Relaxed structures: GaAs0.6875Sb0.3125/In0.125Al0.0625Ga0.8125As0.6875Sb0.3125 on AlAs0.875Sb0.125(001)

Each layer is strained to the substrate's lattice, and an alloy is one quasirandom cell.

Bulk GaAs0.6875Sb0.3125, strained in its (001) plane (11 As, 16 Ga and 5 Sb atoms), relaxed in r2SCAN+rVV10:
32
Lattice="8.1006 0 0 0 8.1006 0 0 0 11.7075" pbc="T T T"
Ga 0.111 0.09 0.743
Ga 0.004 3.97 0.807
Ga 3.924 8.098 0.843
Ga 4.056 4.045 0.905
As 1.993 0.017 2.285
Sb 6.091 0.007 2.252
As 2.008 4.035 2.271
As 6.099 4.029 2.282
Ga 2.02 2.019 3.69
Ga 2.005 6.082 3.668
Ga 6.076 2.097 3.775
Ga 6.092 5.991 3.757
As 0.026 2.025 5.124
As 4.02 2.025 5.117
As 0.028 6.074 5.125
As 4.021 6.073 5.118
Ga 0.006 0.001 6.541
Ga 0.09 4.049 6.488
Ga 3.952 4.035 6.502
Ga 4.045 0.016 6.553
As 2.013 0.014 7.97
As 6.091 0.031 7.969
As 2.008 4.027 7.96
Sb 6.083 4.041 7.989
Ga 2.023 6.055 9.319
Ga 1.956 2.037 9.41
Ga 6.072 6.189 9.432
Ga 6.173 1.937 9.521
As 0.048 2.031 10.972
Sb 4.028 2.026 10.984
Sb 0.034 6.076 10.967
Sb 4.011 6.068 10.979

Bulk In0.125Al0.0625Ga0.8125As0.6875Sb0.3125, strained in its (001) plane (1 Al, 11 As, 13 Ga, 2 In and 5 Sb atoms), relaxed in r2SCAN+rVV10:
32
Lattice="8.1006 0 0 0 8.1006 0 0 0 11.9181" pbc="T T T"
Ga 0.041 4.089 0.787
Ga 4.024 4.168 0.849
In 0.011 8.081 0.813
Ga 4.035 7.975 0.876
As 6.079 4.088 2.233
As 2.029 4.102 2.263
As 2.11 8.06 2.34
As 5.984 8.067 2.319
Ga 2.114 2.043 3.632
Al 5.958 2.03 3.633
Ga 2.03 6.066 3.726
Ga 6.068 6.076 3.743
Sb 0.005 2.005 5.146
As 4.029 2.012 5.148
As 0.028 6.103 5.115
As 4.02 6.077 5.142
Ga 4.02 4.053 6.507
Ga 0.021 4.176 6.569
Ga 3.948 8.082 6.608
Ga 0.107 7.982 6.671
Sb 6.051 4.167 8.08
Sb 6.07 7.991 8.121
Sb 2.039 4.07 8.166
As 2.029 8.057 8.197
Ga 1.973 1.945 9.657
In 6.171 2.049 9.754
Ga 2.051 6.131 9.755
Ga 6.031 6.06 9.84
As 0.009 6.006 11.157
Sb 3.959 2.004 11.329
As 0.138 2.111 11.26
As 4.023 6.088 11.255

A superlattice of the two layers (2 Al, 36 As, 43 Ga, 3 In and 12 Sb atoms), relaxed in r2SCAN:
96
Lattice="8.1006 0 0 0 8.1006 0 0 0 35.4385" pbc="T T T"
Ga 3.981 8.099 0.616
Ga 0.086 8.014 0.709
Ga 0 4.115 0.83
Ga 4.052 4.053 0.767
As 2.059 8.08 2.142
As 2.045 4.068 2.213
As 6.06 4.067 2.233
Sb 6.058 8.086 2.189
Ga 2.03 2.001 3.577
Ga 2.061 6.097 3.623
Ga 6.074 2.101 3.694
Ga 6.047 6 3.737
As 0.037 2.02 5.04
As 0.037 6.083 5.05
As 4.017 2.02 5.055
As 4.018 6.077 5.136
Ga 0.096 4.049 6.427
Ga 0.01 0.004 6.487
Ga 4.045 0.033 6.539
Ga 3.95 4.016 6.484
As 2.003 0.021 7.945
As 6.103 0.036 7.944
As 1.998 4.021 7.941
Sb 6.097 4.032 7.966
Ga 2.018 6.06 9.303
Ga 1.95 2.032 9.406
Ga 6.079 6.192 9.416
Ga 6.184 1.929 9.519
As 0.053 2.02 10.986
Sb 4.027 2.007 10.981
Sb 0.038 6.084 10.977
Sb 4.01 6.088 10.97
Ga 0.119 0.093 12.495
Ga 0.003 3.965 12.522
Ga 4.053 4.047 12.582
Ga 3.915 8.097 12.594
Sb 6.093 0.016 14.009
As 2.024 4.029 13.973
As 6.078 4.023 13.975
As 1.99 0.022 14.079
Ga 2.004 6.033 15.424
Ga 2.041 2.069 15.474
Ga 6.047 2.128 15.523
Ga 6.088 5.963 15.472
As 4.037 2.054 16.941
As 0.001 2.15 16.863
As 0.005 5.955 16.863
As 4.038 6.046 16.857
In 8.085 0.006 18.336
Ga 4.037 4.084 18.349
Ga 4.046 8.068 18.292
Ga 0.005 4.05 18.396
As 2.045 4.062 19.788
As 6.045 4.07 19.809
As 2.131 8.093 19.807
As 5.95 8.084 19.831
Ga 2.12 2.03 21.183
Al 5.946 2.017 21.197
Ga 2.051 6.076 21.211
Ga 6.037 6.088 21.274
As 0.034 6.114 22.622
Sb 0.005 2.002 22.698
As 4.023 2.006 22.719
As 4.003 6.087 22.694
Ga 4.011 4.058 24.071
Ga 0.02 4.19 24.11
Ga 0.109 7.976 24.221
Ga 3.943 8.082 24.181
Sb 6.053 4.174 25.648
Sb 2.028 4.074 25.739
Sb 6.075 7.993 25.689
As 2.022 8.056 25.769
Ga 1.971 1.942 27.244
In 6.177 2.051 27.337
Ga 2.047 6.137 27.34
Ga 6.031 6.069 27.423
As 0.009 6.02 28.755
As 4.022 6.101 28.848
Sb 3.961 1.993 28.93
As 0.14 2.098 28.862
Ga 0.045 4.092 30.295
Ga 4.022 4.173 30.356
Ga 4.03 7.97 30.432
In 0.017 8.078 30.368
As 6.081 4.088 31.733
As 2.03 4.112 31.78
As 2.111 8.045 31.931
As 5.986 8.057 31.888
Ga 2.131 2.076 33.176
Al 5.954 2.058 33.162
Ga 2.025 6.023 33.326
Ga 6.079 6.035 33.298
Sb 0.003 2.05 34.67
As 4.045 2.077 34.701
As 0.005 6.032 34.734
As 4.05 6.024 34.722
